Relaxed structures: I4/mmm Sr2TiO4(001) on Pm-3m SrTiO3(100)

1 cell of Sr2TiO4(001) on 1 of SrTiO3(100), with [100] along [010]; the film is strained by +0.5% and +0.5% in the plane and −0.1% along its normal. The learned potential PET-MAD placed the film on the substrate, for up to three pairs of terminations. DFT then relaxed up to 6 Å on each side of the interface, with the rest of the substrate held and the rest of the film rigid, and the same atoms of each slab alone.

The interface (27 O, 11 Sr and 8 Ti atoms), relaxed in r2SCAN+rVV10:
46
Lattice="3.902 0 0 0 3.902 0 0 0 50.4" pbc="T T F"
O 1.948 1.948 7.242
Sr 0.004 0.002 7.45
Ti 1.952 1.952 9.142
O 3.901 1.949 9.188
O 1.95 3.9 9.187
Sr 0.002 0.001 11.195
O 1.95 1.949 11.153
O 1.951 0 13.088
O 0 1.951 13.088
Ti 1.951 1.951 13.088
Sr 0 0 15.039
O 1.951 1.951 15.039
O 1.951 0 16.99
O 0 1.951 16.99
Ti 1.951 1.951 16.99
Sr 0 0 18.941
O 1.951 1.951 18.941
O 1.96 0.002 20.887
Ti 1.934 1.946 20.89
O 0.008 1.954 20.887
Sr 3.895 0.001 22.831
O 1.956 1.951 22.834
O 0.004 1.949 24.782
Ti 1.944 1.958 24.789
O 1.955 3.9 24.782
Sr 3.9 0.003 26.7
O 1.953 1.95 26.729
O 1.952 0 28.675
O 0.001 1.951 28.675
Ti 1.951 1.954 28.71
Sr 0 0.002 30.464
O 1.952 1.951 30.651
O 0.001 0.001 32.942
Sr 1.952 1.952 33.104
Ti 0 0.001 34.928
O 1.951 0.001 34.928
O 0 1.952 34.927
Sr 1.952 1.952 36.752
O 0.001 0.001 36.913
O 1.944 1.952 39.218
Sr 0.003 0.004 39.376
O 1.948 0.002 41.213
Ti 1.955 1.957 41.226
O 3.898 1.953 41.214
Sr 0.007 0.008 42.989
O 1.941 1.95 43.159

The strained slab of I4/mmm Sr2TiO4(001) alone (12 O, 6 Sr and 3 Ti atoms), relaxed in r2SCAN+rVV10:
21
Lattice="3.902 0 0 0 3.902 0 0 0 30.24" pbc="T T F"
O 1.953 1.952 6.895
Sr 0.001 0.003 7.071
O 1.953 0.002 8.842
O 0.002 1.953 8.842
Ti 1.952 1.953 8.832
Sr 0.001 0.001 10.681
O 1.953 1.953 10.833
O 0.003 0.001 13.134
Sr 1.954 1.951 13.296
Ti 0.003 0 15.12
O 1.954 0 15.12
O 0.003 1.951 15.119
Sr 1.954 1.951 16.944
O 0.003 0.001 17.105
O 1.947 1.951 19.41
Sr 0.005 0.004 19.568
O 1.95 0.001 21.405
Ti 1.957 1.956 21.418
O 3.9 1.952 21.406
Sr 0.01 0.007 23.181
O 1.944 1.949 23.351

The interface (27 O, 11 Sr and 8 Ti atoms), relaxed in r2SCAN+rVV10:
46
Lattice="3.902 0 0 0 3.902 0 0 0 50.4" pbc="T T F"
O 1.989 0.035 7.048
Ti 1.89 1.905 7.142
O 0.046 1.979 7.054
Sr 3.867 3.886 8.882
O 1.97 1.957 8.982
O 1.979 0.001 10.933
Ti 1.908 1.948 10.95
O 0.022 1.952 10.932
Sr 0 0 12.872
O 1.951 1.951 12.872
O 1.951 0 14.823
O 0 1.951 14.823
Ti 1.951 1.951 14.823
Sr 0 0 16.774
O 1.951 1.951 16.774
O 1.951 0 18.725
O 0 1.951 18.725
Ti 1.951 1.951 18.725
Sr 0.001 3.901 20.64
O 1.951 1.951 20.668
O 1.951 0 22.614
Ti 1.953 1.95 22.648
O 3.902 1.951 22.614
Sr 0.001 0 24.399
O 1.951 1.951 24.591
O 0.001 3.901 26.875
Sr 1.953 1.95 27.046
Ti 0.002 0 28.852
O 0.001 1.95 28.853
O 1.952 3.901 28.853
Sr 1.953 1.95 30.667
O 0.001 3.901 30.83
O 1.953 1.95 33.127
Sr 0.002 3.901 33.288
O 0.002 1.949 35.113
Ti 1.953 1.95 35.112
O 1.952 3.901 35.112
Sr 0.002 3.901 36.937
O 1.953 1.95 37.098
O 3.897 3.901 39.403
Sr 1.955 1.953 39.561
Ti 0.005 0.004 41.411
O 1.948 0 41.398
O 3.9 1.95 41.398
Sr 1.96 1.957 43.174
O 3.894 3.899 43.344
